Relaxed structures from a DFT study of the aqueous cleavage of the Si-Si bond of SiH(SiH3)2-SiH3 (a cluster model of silicon) by F⁻ with NH4⁺; 3 further explicit waters, its parts already together

They can include metastable forms and fragments. Learned potentials proposed many of the starting structures.

The reactants' complex (1 F, 20 H, 1 N, 3 O and 4 Si atoms, singlet), relaxed in B3LYP-D4 in a continuum of water:
29
pbc="F F F"
Si 0.194 -1.209 2.766
Si -1.57 0 1.803
Si -2.235 -0.972 -0.228
Si -0.992 2.254 1.507
F 0.769 0.167 0.117
N 0.403 1.215 -2.258
O 0.492 -1.362 -3.48
O 1.563 -2.021 -1.047
O 2.937 1.394 0.922
H 0.661 -2.303 1.876
H -0.247 -1.846 4.041
H 1.348 -0.334 3.095
H -2.739 -0.061 2.735
H -1.443 -2.191 -0.533
H -2.086 -0.025 -1.363
H -3.669 -1.375 -0.178
H -1.004 2.643 0.074
H 0.352 2.553 2.068
H -1.965 3.142 2.207
H -0.481 1.727 -2.333
H 0.548 0.88 -1.26
H 1.171 1.829 -2.545
H 0.376 0.369 -2.869
H -0.39 -1.754 -3.562
H 0.851 -1.713 -2.625
H 1.153 -2.775 -0.599
H 1.259 -1.22 -0.536
H 2.639 2.058 1.561
H 2.105 0.928 0.645

The products' complex (1 F, 20 H, 1 N, 3 O and 4 Si atoms, singlet), relaxed in B3LYP-D4 in a continuum of water:
29
pbc="F F F"
Si -0.056 0.124 1.597
Si 0.194 -0.665 -0.611
Si 2.018 -2.075 -1.071
Si 4.015 0.474 1.427
F -0.693 -2.247 0.036
N -3.521 1.125 -0.269
O -3.269 -1.656 0.147
O 0.838 0.858 -1.323
O -1.25 2.543 -1.15
H 0.298 -0.903 2.616
H 0.781 1.326 1.885
H -1.468 0.523 1.876
H -0.935 -0.601 -1.573
H 3.284 -1.329 -1.335
H 2.299 -3.024 0.042
H 1.759 -2.908 -2.283
H 4.117 1.288 2.663
H 3.11 -0.675 1.664
H 5.359 -0.024 1.044
H -3.778 1.528 0.639
H -2.652 1.599 -0.621
H -4.288 1.292 -0.929
H -3.381 0.09 -0.156
H -2.323 -1.945 0.091
H -3.729 -2.163 -0.539
H 3.467 1.309 0.33
H 1.645 1.21 -0.918
H -0.435 1.98 -1.264
H -1.407 2.945 -2.018

An intermediate (1 F, 20 H, 1 N, 3 O and 4 Si atoms, singlet), relaxed in B3LYP-D4 in a continuum of water:
29
pbc="F F F"
Si 3.802 1.061 -0.127
Si 1.692 0.618 -1.349
Si 0.803 2.648 -0.588
Si 1.321 -1.301 -0.053
F 0.128 0.273 -2.394
N -1.807 0.399 1.674
O -2.146 0.164 -1.116
O -2.931 -2.413 -0.525
O -2.054 -2.373 2.069
H 4.83 -0.022 -0.297
H 3.722 1.239 1.364
H 4.517 2.299 -0.591
H 2.452 0.543 -2.63
H -0.532 3.037 -1.127
H 0.661 2.58 0.897
H 1.728 3.783 -0.872
H 1.085 -0.887 1.36
H 0.169 -2.159 -0.449
H 2.527 -2.179 -0.04
H -0.904 0.795 1.955
H -1.915 0.45 0.633
H -1.858 -0.611 1.954
H -2.56 0.927 2.128
H -1.305 0.227 -1.645
H -2.784 0.743 -1.56
H -2.655 -1.511 -0.819
H -2.461 -3.024 -1.112
H -2.338 -2.503 1.129
H -1.186 -2.801 2.132

An intermediate (1 F, 20 H, 1 N, 3 O and 4 Si atoms, singlet), relaxed in B3LYP-D4 in a continuum of water:
29
pbc="F F F"
Si -1.304 -1.773 -1.55
Si -1.543 0.113 -0.169
Si -3.007 1.758 -0.992
Si 0.807 1.275 -2.517
F -2.26 -0.465 1.237
N 1.681 0.998 2.403
O 2.563 -0.112 -0.046
O 1.268 -2.368 0.934
O -0.039 -1.158 3.012
H -1.713 -3.008 -0.827
H -2.195 -1.618 -2.73
H 0.089 -1.944 -2.031
H -0.282 0.669 0.359
H -3.407 1.44 -2.387
H -4.242 1.828 -0.161
H -2.364 3.097 -0.972
H -0.613 0.876 -2.026
H 0.452 2.745 -2.729
H 0.561 0.825 -3.956
H 2.089 0.676 1.494
H 2.423 1.121 3.099
H 0.996 0.273 2.73
H 1.199 1.893 2.264
H 2.142 0.324 -0.85
H 3.509 -0.175 -0.255
H 1.938 -3.025 1.175
H 1.772 -1.619 0.536
H -0.92 -0.956 2.653
H 0.4 -1.688 2.301

An intermediate (1 F, 20 H, 1 N, 3 O and 4 Si atoms, singlet), relaxed in B3LYP-D4 in a continuum of water:
29
pbc="F F F"
Si -2.605 0.149 -1.832
Si -2.181 -0.685 0.321
Si -0.77 0.305 1.921
Si -0.358 3.267 -0.54
F -3.652 -0.301 1.078
N 3.114 -0.749 0.537
O 1.523 0.663 -1.279
O -0.208 -1.417 -0.8
O 1.282 -2.895 1.037
H -3.083 -0.979 -2.683
H -3.69 1.166 -1.804
H -1.416 0.739 -2.49
H -2.258 -2.162 0.427
H 0.663 0.37 1.56
H -1.248 1.668 2.27
H -0.88 -0.52 3.162
H -0.569 4.315 -1.635
H -1.833 2.941 -0.324
H -0.214 4.249 0.623
H 3.318 -0.207 1.384
H 3.997 -1.067 0.124
H 2.591 -0.15 -0.148
H 2.524 -1.572 0.785
H 0.998 1.5 -1.026
H 1.821 0.811 -2.19
H 0.297 -2.006 -0.197
H 0.417 -0.685 -1.029
H 0.875 -2.941 1.918
H 1.543 -3.806 0.83
